Relaxed structures from a DFT study of interstitial H at the threading mixed (a+c) dislocation in GaN (P63mc)

They can include metastable forms and reference structures, such as a clean host or a free molecule. Learned potentials proposed many of the starting structures, and made any amorphous part.

The defect in the dipole's cell (Ga336HN336, net moment 1 μB), relaxed in r2SCAN:
673
Lattice="19.2073 -19.3712 2.4399 18.9034 19.3712 -3.2153 0 0 10.3674" pbc="T T T"
N 13.746 12.05 -2.009
N 21.728 9.213 -1.765
N 16.989 11.983 -1.797
N 23.359 11.994 -1.78
N 20.199 11.979 -1.722
N 15.526 14.829 -1.684
N 18.77 14.762 -1.598
N 21.953 14.76 -1.606
Ga 28.05 7.449 -1.527
Ga 13.701 10.142 -1.467
Ga 26.464 10.162 -1.377
N 20.651 17.535 -1.396
N 17.471 17.565 -1.387
Ga 15.311 7.278 -1.345
Ga 26.623 4.717 -1.161
Ga 24.923 7.424 -1.214
Ga 16.921 10.106 -1.221
Ga 23.317 10.157 -1.172
Ga 15.383 12.932 -1.205
Ga 24.958 12.916 -1.176
Ga 18.562 7.343 -1.123
Ga 21.768 7.386 -1.085
Ga 20.137 10.127 -1.122
Ga 18.61 12.892 -1.071
Ga 21.802 12.905 -1.062
Ga 23.509 4.65 -0.964
Ga 20.336 4.61 -0.923
Ga 17.198 15.693 -0.922
Ga 20.396 15.672 -0.896
Ga 25.442 1.922 -0.753
Ga 28.595 2.084 -0.85
Ga 22.287 1.869 -0.671
Ga 19.102 18.449 -0.674
Ga 35.349 0.965 -0.609
Ga 32.205 1.235 -0.633
Ga 19.13 1.824 -0.644
N 32.575 4.778 -0.394
N 7.091 4.65 -0.267
Ga 12.85 0.539 -0.127
Ga 34.171 3.772 -0.125
N 10.365 4.582 -0.093
Ga 9.889 0.845 0.04
N 8.874 7.41 -0.044
Ga 29.374 -3.496 0.073
Ga 3.583 0.923 0.071
Ga 6.744 0.916 0.053
N 10.544 10.232 0.147
N 29.556 4.806 0.235
N 31.398 -4.408 0.324
Ga 16.783 -3.8 0.298
Ga 5.455 3.701 0.275
Ga 8.664 3.67 0.346
N 12.131 7.326 0.258
N 13.738 4.402 0.431
N 27.987 7.475 0.413
Ga 7.22 6.479 0.464
N 13.748 10.162 0.498
Ga 11.936 3.576 0.574
N 15.342 7.272 0.625
N 26.417 10.186 0.567
N 12.205 -4.773 0.718
Ga 31.191 4.09 0.691
Ga 10.436 6.419 0.665
N 24.897 7.423 0.731
N 16.939 10.112 0.742
Ga 15.399 -6.591 0.818
N 26.592 4.701 0.78
N 18.576 7.326 0.839
N 20.133 10.132 0.834
N 23.292 10.169 0.777
N 24.911 12.949 0.772
N 15.414 12.955 0.757
N 10.651 -7.438 0.876
Ga 31.3 -6.295 0.919
N 17.126 4.5 0.929
Ga 29.613 6.61 0.862
N 21.765 7.377 0.867
Ga 12.094 9.207 0.922
N 18.604 12.912 0.887
N 21.773 12.929 0.891
N 20.357 4.582 1.035
N 23.512 4.633 0.985
Ga 28.029 9.276 1.049
N 17.19 15.725 1.031
N 33.483 -1.691 1.066
N 28.637 2.025 1.098
Ga 13.683 6.287 1.051
N 20.362 15.706 1.058
N 7.564 -7.387 1.235
Ga 13.847 -4.062 1.175
N 25.457 1.904 1.201
Ga 15.303 9.157 1.242
Ga 13.738 12.032 1.186
Ga 12.283 -6.585 1.325
N 9.236 -4.666 1.267
N 30.278 -0.511 1.343
N 35.364 1.013 1.35
N 32.241 1.323 1.306
N 16 1.643 1.343
N 19.153 1.782 1.314
N 22.309 1.841 1.284
Ga 26.509 6.539 1.291
Ga 24.893 9.251 1.337
N 19.064 18.491 1.279
Ga 33.128 -3.57 1.4
Ga 28.196 3.851 1.364
Ga 16.965 6.39 1.421
Ga 18.534 9.19 1.436
Ga 16.974 11.966 1.423
Ga 10.702 -9.242 1.488
N 6.179 -4.607 1.507
N 27.275 -0.777 1.47
Ga 20.2 6.447 1.55
Ga 23.377 6.485 1.505
Ga 21.735 9.223 1.465
Ga 20.189 11.971 1.505
Ga 23.362 11.991 1.455
Ga 15.532 14.788 1.521
N 11.204 -1.984 1.562
N 21.047 -0.96 1.618
N 24.189 -0.909 1.554
Ga 15.586 3.517 1.578
Ga 25.126 3.754 1.64
Ga 18.755 14.741 1.621
Ga 21.937 14.746 1.623
N 8.069 -1.847 1.692
N 14.756 -1.363 1.693
N 17.883 -1.054 1.7
Ga 18.804 3.651 1.732
Ga 21.991 3.702 1.742
Ga 9.177 -6.505 1.777
Ga 10.839 -3.822 1.847
N 26.105 -3.659 1.844
N 4.913 -1.83 1.779
Ga 35.147 -0.868 1.793
N 12.829 0.572 1.802
N 34.147 3.856 1.809
Ga 17.454 17.533 1.837
Ga 20.626 17.514 1.831
N 22.97 -3.707 1.88
N 29.153 -3.409 1.911
Ga 32.085 -0.602 1.875
Ga 27.111 1.082 1.901
N 19.843 -3.749 1.985
N 3.607 0.945 2.026
N 6.767 0.944 2.008
N 9.902 0.886 1.991
Ga 20.786 0.914 2.043
Ga 23.942 0.963 1.985
Ga 30.351 1.472 1.965
N 23.079 -14.723 2.132
N 24.806 -6.463 2.123
Ga 7.783 -3.706 2.142
Ga 17.656 0.833 2.086
Ga 33.85 2.001 2.123
N 19.908 -14.725 2.196
N 23.271 -9.23 2.243
N 21.614 -6.492 2.155
N 16.757 -3.882 2.234
Ga 28.926 -1.571 2.174
Ga 14.65 0.579 2.243
N 5.481 3.725 2.233
N 21.636 -11.984 2.266
N 24.836 -11.966 2.254
N 20.094 -9.253 2.343
N 26.493 -9.195 2.312
N 18.469 -6.542 2.35
N 28.057 -6.405 2.267
Ga 4.655 -3.689 2.275
Ga 22.675 -1.835 2.321
Ga 25.824 -1.775 2.258
N 8.694 3.704 2.308
N 16.788 -14.666 2.382
N 18.479 -11.976 2.424
Ga 19.53 -1.883 2.406
Ga 12.878 -1.399 2.401
Ga 9.713 -1 2.39
N 7.244 6.497 2.424
Ga 19.624 -18.452 2.549
Ga 16.379 -2.037 2.516
Ga 3.365 -0.921 2.514
Ga 6.534 -0.927 2.465
N 11.966 3.601 2.532
N 31.07 3.768 2.502
N 16.94 -9.261 2.605
Ga 21.453 -4.626 2.646
Ga 24.59 -4.583 2.586
Ga 27.771 -4.491 2.593
N 10.471 6.435 2.631
Ga 21.486 -15.683 2.734
N 15.342 -11.941 2.74
Ga 11.566 1.703 2.721
Ga 8.392 1.823 2.737
Ga 5.223 1.855 2.726
Ga 18.344 -15.682 2.844
Ga 23.231 -7.374 2.81
N 15.341 -6.562 2.757
Ga 18.371 -4.688 2.833
Ga 2.056 1.847 2.751
N 29.552 6.545 2.799
Ga 20.068 -12.923 2.939
Ga 23.231 -12.905 2.854
Ga 21.699 -10.156 2.925
Ga 24.88 -10.12 2.903
Ga 20.084 -7.416 2.927
Ga 26.444 -7.318 2.865
N 31.402 -6.263 2.891
Ga 32.679 4.68 2.855
N 12.13 9.196 2.895
N 13.793 -9.242 2.998
N 13.726 -3.776 2.992
Ga 7.109 4.622 2.954
N 13.741 6.294 3.03
N 27.98 9.246 2.989
Ga 18.554 -10.169 3.106
Ga 28.096 -10.095 3.052
Ga 10.366 4.536 3.118
Ga 16.943 -12.894 3.17
N 12.212 -11.896 3.184
Ga 16.968 -7.445 3.218
Ga 29.712 -7.236 3.198
N 26.455 6.494 3.235
Ga 8.86 7.392 3.17
N 15.346 9.138 3.212
N 13.805 11.986 3.158
N 12.221 -6.527 3.265
Ga 15.313 -4.725 3.315
N 28.099 3.756 3.303
N 24.866 9.234 3.283
Ga 10.504 10.215 3.348
Ga 15.419 -10.148 3.435
N 10.646 -9.206 3.429
N 33.18 -3.548 3.357
N 16.995 6.367 3.386
N 18.553 9.182 3.396
N 21.73 9.212 3.418
N 17.01 11.969 3.388
N 23.362 11.993 3.404
N 15.538 3.519 3.522
Ga 29.703 4.749 3.481
N 20.192 6.423 3.506
N 23.345 6.454 3.455
Ga 12.086 7.296 3.465
N 20.208 11.975 3.461
N 15.634 14.81 3.486
Ga 13.838 -12.806 3.581
N 25.062 3.701 3.587
N 18.805 14.756 3.58
N 21.965 14.759 3.576
Ga 13.844 -7.448 3.659
N 9.116 -6.462 3.72
N 35.122 -0.826 3.744
N 18.767 3.618 3.691
N 21.943 3.66 3.696
Ga 13.766 4.414 3.662
Ga 28.05 7.451 3.657
Ga 13.723 10.112 3.701
N 10.742 -3.737 3.782
N 32.086 -0.594 3.811
Ga 15.317 7.267 3.836
Ga 26.464 10.163 3.807
N 20.658 17.536 3.787
N 17.486 17.563 3.796
Ga 12.274 -10.109 3.856
Ga 31.512 -4.444 3.879
N 23.88 0.912 3.941
N 27.048 1.029 3.862
N 30.291 1.362 3.906
Ga 12.355 -4.728 3.964
N 17.608 0.79 4.036
N 20.733 0.864 3.996
Ga 26.621 4.722 4.023
Ga 24.922 7.426 3.969
Ga 16.928 10.097 3.96
Ga 23.319 10.157 4.011
Ga 15.409 12.924 3.965
Ga 24.96 12.916 4.008
Ga 10.718 -7.417 4.121
N 7.715 -3.656 4.087
N 28.864 -1.6 4.117
N 33.849 2.079 4.073
Ga 17.088 4.546 4.143
Ga 18.564 7.339 4.06
Ga 21.768 7.386 4.098
Ga 20.141 10.125 4.061
Ga 18.622 12.889 4.109
Ga 21.807 12.905 4.121
N 4.604 -3.649 4.225
N 25.768 -1.826 4.219
N 14.612 0.55 4.175
Ga 23.505 4.655 4.22
N 22.62 -1.888 4.275
Ga 33.476 -1.743 4.283
N 12.823 -1.324 4.336
N 9.654 -0.946 4.349
Ga 28.586 2.096 4.329
Ga 20.335 4.61 4.26
Ga 17.244 15.685 4.251
Ga 20.413 15.671 4.286
N 19.476 -1.94 4.36
N 6.477 -0.879 4.42
Ga 25.426 1.941 4.431
N 19.643 -18.425 4.505
Ga 7.591 -7.386 4.477
Ga 9.266 -4.691 4.512
N 24.558 -4.624 4.545
N 27.73 -4.562 4.549
N 16.375 -2.117 4.466
N 3.316 -0.879 4.467
Ga 32.205 1.248 4.549
Ga 19.128 1.824 4.54
Ga 22.28 1.872 4.512
Ga 19.11 18.45 4.508
N 21.399 -4.671 4.597
Ga 30.295 -0.501 4.611
Ga 35.345 0.965 4.574
Ga 15.979 1.716 4.566
N 21.504 -15.662 4.688
Ga 6.174 -4.622 4.743
Ga 27.258 -0.735 4.728
N 11.503 1.789 4.679
N 2.009 1.888 4.705
N 5.18 1.896 4.681
N 8.353 1.872 4.694
N 18.35 -15.651 4.793
N 23.241 -12.889 4.809
N 23.21 -7.392 4.765
N 26.452 -7.339 4.831
N 18.291 -4.748 4.776
Ga 29.232 -3.396 4.841
Ga 11.152 -2.072 4.796
Ga 21.026 -0.921 4.847
Ga 24.167 -0.875 4.782
N 32.576 4.779 4.791
N 20.062 -12.907 4.888
N 21.685 -10.155 4.876
N 24.888 -10.118 4.862
N 20.037 -7.437 4.874
Ga 8.038 -1.881 4.919
Ga 14.728 -1.283 4.931
Ga 17.864 -0.994 4.923
N 7.091 4.649 4.916
N 28.126 -10.097 5.019
Ga 4.886 -1.851 5.008
N 16.915 -12.87 5.112
N 18.519 -10.169 5.05
Ga 22.954 -3.673 5.112
Ga 26.109 -3.615 5.085
Ga 12.849 0.539 5.057
Ga 34.172 3.774 5.059
N 10.365 4.58 5.09
N 8.874 7.406 5.138
N 16.898 -7.478 5.161
N 29.764 -7.254 5.179
Ga 19.832 -3.71 5.22
Ga 9.888 0.844 5.223
Ga 6.743 0.916 5.237
Ga 18.1 -17.514 5.26
Ga 24.791 -6.427 5.343
N 15.193 -4.818 5.251
Ga 3.582 0.922 5.254
N 10.545 10.219 5.325
Ga 19.959 -14.76 5.431
Ga 23.114 -14.749 5.361
N 15.362 -10.166 5.376
Ga 21.614 -6.464 5.386
N 29.557 4.804 5.42
N 12.131 7.318 5.441
N 13.771 -12.847 5.52
Ga 21.665 -11.993 5.499
Ga 24.846 -11.972 5.479
Ga 23.277 -9.216 5.472
Ga 26.48 -9.181 5.533
Ga 28.029 -6.348 5.48
Ga 16.78 -3.8 5.482
Ga 5.454 3.701 5.459
Ga 8.663 3.669 5.529
Ga 16.861 -14.717 5.622
Ga 20.12 -9.244 5.579
N 13.768 -7.484 5.598
Ga 18.491 -6.514 5.59
N 13.739 4.398 5.615
Ga 7.219 6.477 5.647
N 27.987 7.474 5.597
Ga 18.53 -11.993 5.664
N 13.763 10.122 5.679
N 12.211 -10.138 5.795
Ga 16.988 -9.272 5.846
N 31.752 -4.533 5.784
Ga 11.935 3.574 5.758
Ga 10.435 6.415 5.849
N 15.348 7.259 5.81
N 26.418 10.186 5.751
N 12.205 -4.773 5.902
Ga 31.191 4.087 5.873
N 24.899 7.421 5.915
N 16.943 10.103 5.927
N 15.42 12.941 5.943
Ga 15.408 -11.978 5.982
Ga 15.399 -6.59 6.002
N 26.595 4.695 5.965
Ga 29.613 6.608 6.046
N 18.578 7.322 6.023
N 20.135 10.129 6.018
N 23.294 10.167 5.961
N 24.913 12.949 5.956
N 10.652 -7.438 6.06
Ga 31.408 -6.369 6.098
N 17.129 4.496 6.113
N 21.767 7.375 6.052
Ga 12.094 9.193 6.105
N 18.61 12.91 6.07
N 21.777 12.928 6.074
Ga 13.851 -9.273 6.242
N 33.511 -1.7 6.244
N 20.359 4.579 6.219
N 23.516 4.629 6.17
Ga 13.684 6.281 6.235
Ga 28.029 9.275 6.232
N 17.232 15.724 6.217
N 20.376 15.706 6.242
N 28.643 2.013 6.281
Ga 12.281 -11.935 6.426
N 7.566 -7.387 6.419
Ga 13.846 -4.062 6.36
N 25.465 1.894 6.389
Ga 15.314 9.135 6.431
Ga 13.784 11.945 6.393
Ga 12.284 -6.585 6.509
N 9.237 -4.666 6.451
N 30.3 -0.527 6.534
N 35.369 1.013 6.534
N 32.248 1.314 6.491
N 16.001 1.642 6.527
N 19.154 1.78 6.498
N 22.311 1.839 6.469
Ga 28.198 3.842 6.549
Ga 26.51 6.536 6.475
Ga 24.894 9.249 6.521
N 19.072 18.493 6.463
Ga 33.262 -3.602 6.564
Ga 16.969 6.384 6.606
Ga 18.538 9.185 6.62
Ga 21.737 9.221 6.65
Ga 16.987 11.956 6.605
Ga 23.365 11.99 6.638
Ga 10.703 -9.241 6.672
N 6.183 -4.607 6.69
N 11.205 -1.984 6.745
N 24.195 -0.913 6.737
N 27.293 -0.799 6.675
Ga 20.202 6.445 6.734
Ga 23.379 6.482 6.69
Ga 20.194 11.968 6.689
Ga 15.621 14.775 6.722
N 29.154 -3.43 6.83
N 21.051 -0.961 6.803
Ga 15.586 3.515 6.762
Ga 25.13 3.747 6.827
Ga 18.782 14.736 6.81
Ga 21.946 14.745 6.808
N 8.07 -1.847 6.875
N 14.756 -1.364 6.877
N 17.885 -1.055 6.884
Ga 18.805 3.649 6.917
Ga 21.993 3.7 6.927
Ga 9.178 -6.504 6.961
Ga 10.84 -3.822 7.031
N 26.154 -3.659 7.049
H 30.116 -3.726 7.008
N 4.916 -1.829 6.962
Ga 35.16 -0.87 6.97
N 12.829 0.572 6.986
N 34.148 3.853 6.994
Ga 17.468 17.537 7.023
Ga 20.633 17.515 7.016
N 22.986 -3.707 7.067
Ga 32.113 -0.615 7.051
Ga 27.124 1.074 7.097
N 18.055 -17.464 7.214
N 19.849 -3.749 7.169
N 3.609 0.945 7.209
N 6.768 0.944 7.191
N 9.902 0.887 7.175
Ga 20.789 0.912 7.228
Ga 23.946 0.96 7.17
Ga 30.363 1.469 7.153
N 23.079 -14.723 7.315
N 21.617 -6.491 7.338
N 24.812 -6.461 7.303
Ga 7.785 -3.706 7.325
Ga 28.955 -1.582 7.345
Ga 17.657 0.832 7.27
Ga 33.855 1.998 7.308
N 19.908 -14.725 7.38
N 21.636 -11.983 7.449
N 24.837 -11.964 7.437
N 23.273 -9.228 7.427
N 16.759 -3.883 7.418
Ga 14.651 0.579 7.426
N 5.481 3.725 7.417
N 20.095 -9.252 7.526
N 26.498 -9.193 7.496
N 18.471 -6.542 7.533
N 28.073 -6.394 7.452
Ga 4.662 -3.689 7.458
Ga 22.681 -1.835 7.508
Ga 25.825 -1.774 7.454
N 8.694 3.705 7.492
N 16.788 -14.665 7.566
N 18.48 -11.975 7.608
Ga 19.533 -1.884 7.591
Ga 12.879 -1.399 7.585
Ga 9.714 -0.999 7.574
Ga 6.536 -0.926 7.649
N 7.244 6.497 7.608
Ga 19.621 -18.453 7.732
Ga 16.38 -2.037 7.7
Ga 3.369 -0.92 7.697
N 11.966 3.602 7.715
N 31.07 3.757 7.684
N 16.941 -9.261 7.788
Ga 21.462 -4.625 7.83
Ga 24.612 -4.582 7.772
Ga 27.819 -4.487 7.796
N 10.471 6.437 7.815
Ga 21.485 -15.683 7.918
N 15.342 -11.94 7.924
N 15.341 -6.563 7.94
Ga 11.567 1.704 7.906
Ga 2.058 1.848 7.935
Ga 8.393 1.823 7.921
Ga 5.224 1.856 7.91
Ga 18.344 -15.682 8.027
Ga 23.231 -12.904 8.038
Ga 23.235 -7.371 7.993
Ga 26.447 -7.315 8.043
Ga 18.374 -4.688 8.016
Ga 32.678 4.676 8.038
N 29.552 6.54 7.983
Ga 20.069 -12.922 8.123
Ga 21.7 -10.155 8.109
Ga 24.881 -10.119 8.086
Ga 20.086 -7.415 8.11
N 31.436 -6.389 8.075
Ga 7.109 4.622 8.138
N 12.127 9.202 8.078
Ga 28.094 -10.102 8.235
N 13.793 -9.242 8.182
N 13.727 -3.777 8.177
N 13.741 6.298 8.213
N 27.98 9.244 8.173
Ga 18.555 -10.168 8.289
Ga 10.366 4.537 8.303
Ga 16.944 -12.893 8.354
N 12.212 -11.896 8.367
Ga 16.969 -7.445 8.402
Ga 29.699 -7.272 8.389
N 12.221 -6.527 8.448
N 26.455 6.49 8.419
Ga 8.859 7.391 8.355
N 15.329 9.16 8.4
Ga 15.314 -4.725 8.498
N 33.305 -3.551 8.529
N 28.101 3.743 8.489
N 24.865 9.233 8.467
Ga 10.498 10.209 8.541
Ga 15.419 -10.148 8.619
N 10.646 -9.207 8.613
N 16.99 6.374 8.571
N 23.346 6.451 8.639
N 18.546 9.188 8.58
N 15.538 3.521 8.705
Ga 29.702 4.744 8.664
N 20.19 6.424 8.69
Ga 12.086 7.3 8.651
Ga 13.838 -12.806 8.765
Ga 13.844 -7.448 8.842
N 25.068 3.689 8.772
Ga 13.767 4.417 8.847
N 9.117 -6.462 8.904
Ga 31.884 -4.721 8.92
N 35.136 -0.829 8.927
N 18.767 3.62 8.875
N 21.945 3.658 8.88
Ga 12.274 -10.11 9.04
N 10.742 -3.737 8.966
N 32.103 -0.613 8.988
Ga 12.356 -4.728 9.148
N 23.889 0.904 9.125
N 27.075 0.992 9.052
N 30.292 1.333 9.088
N 17.61 0.789 9.219
N 20.737 0.863 9.18
Ga 10.719 -7.418 9.304
N 7.717 -3.655 9.271
N 28.96 -1.763 9.308
N 33.847 2.073 9.258
Ga 17.087 4.549 9.327
N 4.609 -3.648 9.409
N 25.794 -1.839 9.404
N 14.613 0.55 9.359
N 19.482 -1.94 9.544
N 22.634 -1.889 9.46
Ga 33.501 -1.741 9.479
N 12.824 -1.324 9.52
N 9.655 -0.946 9.533
N 16.378 -2.117 9.65
N 6.479 -0.878 9.604
N 19.646 -18.423 9.688
Ga 7.592 -7.387 9.66
Ga 9.268 -4.691 9.695
N 24.594 -4.626 9.726
N 3.32 -0.878 9.651
Ga 15.981 1.716 9.75
N 21.412 -4.67 9.78
N 27.872 -4.553 9.762
Ga 30.309 -0.537 9.787
N 21.504 -15.661 9.871
N 23.211 -7.39 9.948
Ga 6.177 -4.622 9.928
Ga 27.323 -0.797 9.903
N 11.504 1.79 9.863
N 2.011 1.888 9.888
N 5.181 1.896 9.865
N 8.354 1.873 9.877
N 18.35 -15.65 9.977
N 23.241 -12.889 9.992
N 24.887 -10.118 10.044
N 26.447 -7.338 10.008
N 18.295 -4.747 9.96
Ga 11.153 -2.072 9.979
Ga 21.034 -0.924 10.03
Ga 24.187 -0.881 9.971
N 20.062 -12.907 10.072
N 21.685 -10.154 10.059
N 20.038 -7.436 10.057
Ga 8.039 -1.881 10.102
Ga 14.73 -1.283 10.115
Ga 17.868 -0.994 10.107
N 18.519 -10.169 10.234
N 28.123 -10.1 10.203
Ga 4.889 -1.851 10.192
N 16.915 -12.871 10.296
N 16.898 -7.478 10.344
Ga 22.975 -3.675 10.294
Ga 26.161 -3.624 10.265
Ga 18.103 -17.513 10.443
N 29.739 -7.273 10.359
N 15.195 -4.818 10.434
Ga 19.84 -3.711 10.402
Ga 23.114 -14.749 10.544
Ga 24.792 -6.428 10.531
Ga 19.959 -14.76 10.614
N 15.362 -10.167 10.56
Ga 21.615 -6.464 10.57
N 13.77 -12.85 10.704
Ga 21.665 -11.992 10.682
Ga 24.845 -11.972 10.663
Ga 23.277 -9.215 10.656
Ga 26.478 -9.183 10.717
Ga 28.024 -6.373 10.673
Ga 16.862 -14.717 10.806
Ga 18.53 -11.993 10.847
Ga 20.12 -9.243 10.763
N 13.768 -7.484 10.782
Ga 18.492 -6.514 10.774
N 12.21 -10.14 10.979
Ga 16.988 -9.272 11.03
Ga 15.407 -11.979 11.166
Ga 13.85 -9.274 11.426
Ga 12.28 -11.937 11.61
N 18.058 -17.464 12.397
